Relaxed structures: Pm-3m FeNi3(110) on P2/c ZnWO4(110)

2 cells of FeNi3(110) on 1 of ZnWO4(110), with [1-10] along [001]; the film is strained by +4.9% and −1.0% in the plane and −2.2% along its normal. The learned potential PET-MAD placed the film on the substrate, for up to three pairs of terminations. DFT then relaxed up to 6 Å on each side of the interface, with the rest of the substrate held and the rest of the film rigid, and the same atoms of each slab alone.

The interface (10 Fe, 30 Ni, 40 O, 10 W and 10 Zn atoms), relaxed in r2SCAN+rVV10:
100
Lattice="4.9083 0 0 -0.0391 7.3543 0 0 0 44.8" pbc="T T F"
O 0.732 0.321 7.294
O 2.896 6.488 8.524
W 1.414 0.09 8.824
O 2.092 1.824 9.175
O 0.524 5.501 9.21
Zn 1.428 3.778 9.403
O 4.75 0.366 10.008
O 3.229 4.178 10.012
W 3.821 5.893 10.295
Zn 3.701 2.008 10.381
O 2.308 6.775 10.914
O 0.533 3.026 11.03
O 4.551 5.697 11.939
O 2.831 1.99 12.156
Zn 1.294 6.643 12.614
W 1.282 2.971 12.674
O 0.377 1.061 12.916
O 2.044 4.571 12.862
O 4.642 3.277 13.713
O 2.96 7.103 13.746
W 3.74 1.366 13.968
Zn 3.72 5.064 13.951
O 2.188 2.349 14.473
O 0.505 6.029 14.626
O 4.481 1.265 15.597
O 2.799 4.945 15.75
Zn 1.266 2.23 16.272
W 1.247 5.928 16.255
O 2.027 0.191 16.477
O 0.344 4.017 16.509
O 4.603 6.23 17.319
O 2.96 2.702 17.352
Zn 3.72 0.663 17.556
W 3.701 4.32 17.573
O 2.149 5.303 18.079
O 0.505 1.629 18.231
O 4.442 4.219 19.203
O 2.798 0.544 19.355
W 1.247 1.528 19.861
Zn 1.227 5.184 19.877
O 1.988 3.145 20.082
O 0.305 6.971 20.115
O 4.614 1.827 20.931
O 2.917 5.65 20.937
Zn 3.721 3.617 21.149
W 3.652 7.263 21.163
O 2.15 0.892 21.7
O 0.485 4.602 21.882
O 4.391 7.124 22.782
O 2.83 3.482 22.919
W 1.33 4.357 23.445
Zn 1.235 0.731 23.514
O 0.416 2.63 23.773
O 1.939 6.077 23.774
Zn 3.702 6.417 24.624
O 4.761 4.71 24.827
O 2.488 1.333 24.997
W 3.887 2.642 25.1
O 4.794 0.666 25.202
O 2.361 3.919 25.299
Ni 1.096 0.911 26.638
Ni 0.972 4.481 26.628
Fe 3.456 0.747 26.738
Fe 3.433 4.601 26.782
Ni 4.645 2.672 27.783
Ni 4.694 6.349 27.914
Ni 2.21 6.353 27.887
Ni 2.224 2.671 27.962
Fe 1.002 4.505 29.046
Ni 3.48 0.841 29.123
Fe 1.022 0.852 29.054
Ni 3.463 4.526 29.139
Ni 4.704 2.679 30.304
Ni 2.226 6.359 30.333
Ni 4.686 6.363 30.342
Ni 2.252 2.684 30.354
Ni 1.032 0.844 31.53
Fe 3.487 0.842 31.542
Ni 1.011 4.519 31.527
Fe 3.469 4.521 31.548
Ni 2.25 2.682 32.762
Ni 4.704 2.682 32.762
Ni 2.231 6.359 32.762
Ni 4.685 6.359 32.762
Fe 1.033 0.843 33.974
Ni 3.487 0.843 33.974
Fe 1.013 4.52 33.974
Ni 3.467 4.52 33.974
Ni 2.25 2.682 35.186
Ni 4.704 2.682 35.186
Ni 2.231 6.359 35.186
Ni 4.685 6.359 35.186
Ni 1.033 0.843 36.398
Fe 3.487 0.843 36.398
Ni 1.013 4.52 36.398
Fe 3.467 4.52 36.398
Ni 2.25 2.682 37.61
Ni 4.704 2.682 37.61
Ni 2.231 6.359 37.61
Ni 4.685 6.359 37.61

The slab of P2/c ZnWO4(110) alone (40 O, 10 W and 10 Zn atoms), relaxed in r2SCAN+rVV10:
60
Lattice="4.9083 0 0 -0.0391 7.3543 0 0 0 33.6" pbc="T T F"
O 0.732 0.321 7.179
O 2.896 6.488 8.409
W 1.414 0.09 8.709
O 2.092 1.824 9.06
O 0.524 5.501 9.095
Zn 1.428 3.778 9.289
O 4.75 0.366 9.893
O 3.229 4.178 9.897
W 3.821 5.893 10.181
Zn 3.701 2.008 10.266
O 2.308 6.775 10.799
O 0.533 3.026 10.915
O 4.551 5.697 11.824
O 2.831 1.99 12.041
Zn 1.294 6.643 12.499
W 1.282 2.971 12.559
O 2.044 4.571 12.747
O 0.377 1.061 12.801
O 4.642 3.277 13.598
O 2.96 7.103 13.631
Zn 3.72 5.064 13.836
W 3.74 1.366 13.853
O 2.188 2.349 14.358
O 0.505 6.029 14.511
O 4.481 1.265 15.482
O 2.799 4.945 15.635
W 1.247 5.928 16.14
Zn 1.266 2.23 16.157
O 2.027 0.191 16.362
O 0.344 4.017 16.395
O 2.96 2.702 17.236
O 4.603 6.23 17.204
Zn 3.72 0.663 17.441
W 3.701 4.32 17.458
O 2.149 5.303 17.964
O 0.505 1.629 18.116
O 4.442 4.219 19.088
O 2.798 0.544 19.24
W 1.247 1.528 19.746
Zn 1.227 5.184 19.763
O 1.988 3.145 19.967
O 0.305 6.971 20
O 4.609 1.831 20.803
O 2.896 5.675 20.86
W 3.666 7.273 21.043
Zn 3.658 3.6 21.099
O 2.155 0.903 21.557
O 0.392 4.557 21.78
O 4.415 7.214 22.683
O 2.64 3.468 22.803
Zn 1.287 0.88 23.334
W 1.13 4.349 23.418
O 0.242 2.527 23.708
O 1.723 6.064 23.704
Zn 3.52 6.47 24.327
O 2.904 1.077 24.549
O 4.426 4.742 24.504
W 3.575 2.813 24.898
O 2.052 3.767 25.2
O 4.261 2.59 26.426

The strained slab of Pm-3m FeNi3(110) alone (10 Fe and 30 Ni atoms), relaxed in r2SCAN+rVV10:
40
Lattice="4.9083 0 0 -0.0391 7.3543 0 0 0 24" pbc="T T F"
Fe 3.527 0.893 6.641
Fe 3.508 4.57 6.641
Ni 1.073 0.893 6.667
Ni 1.054 4.57 6.667
Ni 2.298 2.732 7.682
Ni 4.738 2.731 7.682
Ni 2.278 6.409 7.682
Ni 4.718 6.408 7.682
Fe 1.073 0.893 8.96
Ni 3.528 0.893 8.954
Fe 1.054 4.57 8.96
Ni 3.508 4.57 8.954
Ni 2.291 2.731 10.172
Ni 4.745 2.731 10.172
Ni 2.271 6.409 10.172
Ni 4.726 6.408 10.172
Ni 1.074 0.893 11.391
Fe 3.528 0.893 11.39
Ni 1.054 4.57 11.391
Fe 3.509 4.57 11.389
Ni 2.292 2.731 12.606
Ni 4.746 2.731 12.606
Ni 2.272 6.408 12.606
Ni 4.726 6.408 12.606
Fe 1.074 0.893 13.818
Ni 3.529 0.893 13.818
Fe 1.055 4.57 13.818
Ni 3.509 4.57 13.818
Ni 2.292 2.731 15.03
Ni 4.746 2.731 15.03
Ni 2.272 6.408 15.03
Ni 4.726 6.408 15.03
Ni 1.074 0.893 16.242
Fe 3.529 0.893 16.242
Ni 1.055 4.57 16.242
Fe 3.509 4.57 16.242
Ni 2.292 2.731 17.454
Ni 4.746 2.731 17.454
Ni 2.272 6.408 17.454
Ni 4.726 6.408 17.454

The interface (10 Fe, 30 Ni, 40 O, 10 W and 10 Zn atoms), relaxed in r2SCAN+rVV10:
100
Lattice="4.9083 0 0 -0.0391 7.3543 0 0 0 43.2" pbc="T T F"
O 3.623 1.726 6.628
O 4.231 4.654 6.86
W 3.602 3.131 7.631
Zn 4.062 6.286 7.727
O 1.924 3.531 8.027
O 0.621 0.104 8.14
O 4.44 2.743 9.2
O 2.832 6.388 9.241
W 1.319 0.027 9.767
Zn 1.225 3.642 9.845
O 2.056 1.621 10.028
O 0.33 5.458 9.996
O 4.673 0.314 10.837
O 2.959 4.178 10.896
Zn 3.753 2.11 11.067
W 3.726 5.77 11.124
O 2.172 6.737 11.598
O 0.536 3.071 11.775
O 4.481 5.665 12.738
O 2.838 1.991 12.89
W 1.286 2.974 13.396
Zn 1.266 6.631 13.413
O 0.383 1.063 13.65
O 2.027 4.592 13.617
O 4.642 3.277 14.459
O 2.96 7.103 14.492
W 3.74 1.366 14.713
Zn 3.72 5.064 14.696
O 2.188 2.349 15.219
O 0.505 6.029 15.371
O 4.481 1.265 16.343
O 2.799 4.945 16.495
Zn 1.266 2.23 17.018
W 1.247 5.928 17.001
O 2.027 0.191 17.223
O 0.344 4.017 17.255
O 2.96 2.702 18.097
O 4.603 6.23 18.064
Zn 3.72 0.663 18.302
W 3.701 4.32 18.319
O 2.149 5.303 18.824
O 0.505 1.629 18.977
O 4.454 4.224 19.925
O 2.798 0.527 20.122
W 1.266 1.508 20.59
Zn 1.253 5.248 20.589
O 2.004 3.13 20.84
O 0.347 7.003 20.932
O 4.618 1.815 21.655
O 2.896 5.712 21.748
Zn 3.729 3.585 21.805
W 3.706 7.292 22.03
O 0.384 4.686 22.376
O 2.231 0.987 22.497
O 2.973 3.649 23.725
O 4.292 7.171 23.698
W 1.342 4.366 23.867
O 0.468 2.683 24.051
Zn 1.879 1.287 24.392
O 1.597 6.098 24.466
Fe 0.103 6.8 25.624
Fe 0.269 3.142 25.849
Ni 2.806 3.125 25.837
Ni 2.676 6.822 25.862
Ni 1.5 1.285 26.904
Ni 3.991 4.983 26.948
Ni 3.962 1.226 26.956
Ni 1.528 4.926 26.991
Fe 2.748 3.1 28.146
Ni 0.294 6.791 28.123
Ni 0.284 3.11 28.209
Fe 2.745 6.787 28.198
Ni 1.531 1.264 29.387
Ni 3.991 1.272 29.401
Ni 1.509 4.95 29.401
Ni 3.966 4.952 29.397
Fe 0.295 3.108 30.616
Ni 2.747 3.108 30.604
Fe 0.275 6.784 30.584
Ni 2.731 6.786 30.615
Ni 1.528 1.269 31.828
Ni 3.983 1.269 31.828
Ni 1.509 4.947 31.828
Ni 3.963 4.947 31.828
Ni 0.292 3.108 33.04
Fe 2.746 3.108 33.04
Ni 0.272 6.785 33.04
Fe 2.726 6.785 33.04
Ni 1.528 1.269 34.252
Ni 3.983 1.269 34.252
Ni 1.509 4.947 34.252
Ni 3.963 4.947 34.252
Fe 0.292 3.108 35.464
Ni 2.746 3.108 35.464
Fe 0.272 6.785 35.464
Ni 2.726 6.785 35.464
Ni 1.528 1.269 36.676
Ni 3.983 1.269 36.676
Ni 1.509 4.947 36.676
Ni 3.963 4.947 36.676

The slab of P2/c ZnWO4(110) alone (40 O, 10 W and 10 Zn atoms), relaxed in r2SCAN+rVV10:
60
Lattice="4.9083 0 0 -0.0391 7.3543 0 0 0 32" pbc="T T F"
O 3.623 1.726 6.768
O 4.231 4.654 7
W 3.602 3.131 7.771
Zn 4.062 6.286 7.867
O 1.924 3.531 8.167
O 0.621 0.104 8.28
O 4.44 2.743 9.34
O 2.832 6.388 9.381
W 1.319 0.027 9.907
Zn 1.225 3.642 9.985
O 0.33 5.458 10.136
O 2.056 1.621 10.168
O 4.673 0.314 10.977
O 2.959 4.178 11.036
Zn 3.753 2.11 11.207
W 3.726 5.77 11.264
O 2.172 6.737 11.738
O 0.536 3.071 11.915
O 4.481 5.665 12.878
O 2.838 1.991 13.03
W 1.286 2.974 13.536
Zn 1.266 6.631 13.553
O 0.383 1.063 13.79
O 2.027 4.592 13.757
O 4.642 3.277 14.599
O 2.96 7.103 14.632
Zn 3.72 5.064 14.836
W 3.74 1.366 14.853
O 2.188 2.349 15.359
O 0.505 6.029 15.511
O 4.481 1.265 16.483
O 2.799 4.945 16.635
W 1.247 5.928 17.141
Zn 1.266 2.23 17.158
O 2.027 0.191 17.362
O 0.344 4.017 17.395
O 2.96 2.702 18.237
O 4.603 6.23 18.204
Zn 3.72 0.663 18.442
W 3.701 4.32 18.459
O 2.149 5.303 18.964
O 0.505 1.629 19.117
O 4.457 4.215 20.075
O 2.818 0.551 20.257
W 1.265 1.522 20.732
Zn 1.236 5.18 20.788
O 2.033 3.116 20.952
O 0.314 6.974 21.009
O 2.926 5.667 21.834
O 4.664 1.831 21.863
Zn 3.761 3.64 22.007
W 3.675 7.257 22.083
O 2.16 0.905 22.607
O 0.541 4.55 22.668
O 4.373 7.177 23.71
O 3.058 3.76 23.829
Zn 0.935 0.995 24.134
W 1.379 4.156 24.235
O 0.743 2.632 25.004
O 1.359 5.558 25.244

The interface (10 Fe, 30 Ni, 40 O, 10 W and 10 Zn atoms), relaxed in r2SCAN+rVV10:
100
Lattice="4.9083 0 0 -0.0391 7.3543 0 0 0 44.8" pbc="T T F"
O 0.732 0.321 7.129
O 2.896 6.488 8.359
W 1.414 0.09 8.659
O 2.092 1.824 9.011
O 0.524 5.501 9.046
Zn 1.428 3.778 9.239
O 4.75 0.366 9.843
O 3.229 4.178 9.848
W 3.821 5.893 10.131
Zn 3.701 2.008 10.217
O 2.308 6.775 10.749
O 0.533 3.026 10.866
O 4.551 5.697 11.774
O 2.831 1.99 11.992
Zn 1.294 6.643 12.449
W 1.282 2.971 12.509
O 2.044 4.571 12.698
O 0.377 1.061 12.751
O 4.642 3.277 13.549
O 2.96 7.103 13.582
W 3.74 1.366 13.803
Zn 3.72 5.064 13.786
O 2.188 2.349 14.309
O 0.505 6.029 14.461
O 4.481 1.265 15.433
O 2.799 4.945 15.585
Zn 1.266 2.23 16.108
W 1.247 5.928 16.091
O 2.027 0.191 16.312
O 0.344 4.017 16.345
O 2.96 2.702 17.187
O 4.603 6.23 17.154
Zn 3.72 0.663 17.392
W 3.701 4.32 17.408
O 2.149 5.303 17.914
O 0.505 1.629 18.066
O 4.442 4.219 19.038
O 2.798 0.544 19.19
W 1.247 1.528 19.696
Zn 1.227 5.184 19.713
O 1.988 3.145 19.918
O 0.305 6.971 19.95
O 4.605 1.835 20.753
O 2.904 5.649 20.81
Zn 3.689 3.633 20.975
W 3.664 7.26 21.017
O 2.153 0.902 21.509
O 0.443 4.604 21.738
O 4.378 7.19 22.64
O 2.708 3.487 22.758
Zn 1.19 0.685 23.22
W 1.142 4.531 23.396
O 0.238 2.482 23.483
O 1.894 6.13 23.679
W 3.55 2.739 24.39
O 2.614 1.199 24.515
O 4.543 4.742 24.477
O 2.1 3.853 25.062
Zn 3.317 6.384 25.341
O 4.252 2.647 26.098
Ni 2.182 0.779 26.768
Ni 4.695 0.819 26.812
Ni 4.657 4.545 26.794
Ni 2.139 4.589 26.837
Ni 0.908 6.375 27.94
Fe 3.395 6.38 27.915
Ni 1.018 2.682 28.035
Fe 3.395 2.682 27.957
Ni 2.205 0.855 29.177
Ni 4.656 0.865 29.216
Ni 2.187 4.544 29.204
Ni 4.636 4.545 29.173
Fe 0.971 2.704 30.407
Ni 3.431 2.703 30.405
Fe 0.944 6.376 30.373
Ni 3.393 6.376 30.407
Ni 2.201 0.862 31.612
Ni 4.655 0.861 31.621
Ni 2.183 4.542 31.623
Ni 4.637 4.541 31.61
Ni 0.963 2.701 32.835
Fe 3.417 2.701 32.835
Ni 0.944 6.378 32.835
Fe 3.398 6.378 32.835
Ni 2.2 0.863 34.047
Ni 4.654 0.863 34.047
Ni 2.18 4.54 34.047
Ni 4.635 4.54 34.047
Fe 0.963 2.701 35.259
Ni 3.417 2.701 35.259
Fe 0.944 6.378 35.259
Ni 3.398 6.378 35.259
Ni 2.2 0.863 36.471
Ni 4.654 0.863 36.471
Ni 2.18 4.54 36.471
Ni 4.635 4.54 36.471
Ni 0.963 2.701 37.683
Fe 3.417 2.701 37.683
Ni 0.944 6.378 37.683
Fe 3.398 6.378 37.683

The strained slab of Pm-3m FeNi3(110) alone (10 Fe and 30 Ni atoms), relaxed in r2SCAN+rVV10:
40
Lattice="4.9083 0 0 -0.0391 7.3543 0 0 0 24" pbc="T T F"
Ni 2.214 0.869 6.632
Ni 4.647 0.868 6.632
Ni 2.194 4.546 6.632
Ni 4.628 4.545 6.632
Ni 0.967 2.707 7.729
Fe 3.421 2.707 7.691
Ni 0.947 6.384 7.729
Fe 3.401 6.384 7.691
Ni 2.204 0.868 8.97
Ni 4.658 0.869 8.97
Ni 2.184 4.545 8.97
Ni 4.638 4.546 8.97
Fe 0.967 2.707 10.165
Ni 3.421 2.707 10.177
Fe 0.947 6.384 10.165
Ni 3.401 6.384 10.177
Ni 2.202 0.868 11.389
Ni 4.659 0.868 11.389
Ni 2.182 4.545 11.389
Ni 4.64 4.545 11.389
Ni 0.967 2.707 12.606
Fe 3.421 2.707 12.606
Ni 0.947 6.384 12.606
Fe 3.401 6.384 12.606
Ni 2.204 0.868 13.818
Ni 4.658 0.868 13.818
Ni 2.184 4.545 13.818
Ni 4.638 4.545 13.818
Fe 0.967 2.707 15.03
Ni 3.421 2.707 15.03
Fe 0.947 6.384 15.03
Ni 3.401 6.384 15.03
Ni 2.204 0.868 16.242
Ni 4.658 0.868 16.242
Ni 2.184 4.545 16.242
Ni 4.638 4.545 16.242
Ni 0.967 2.707 17.454
Fe 3.421 2.707 17.454
Ni 0.947 6.384 17.454
Fe 3.401 6.384 17.454
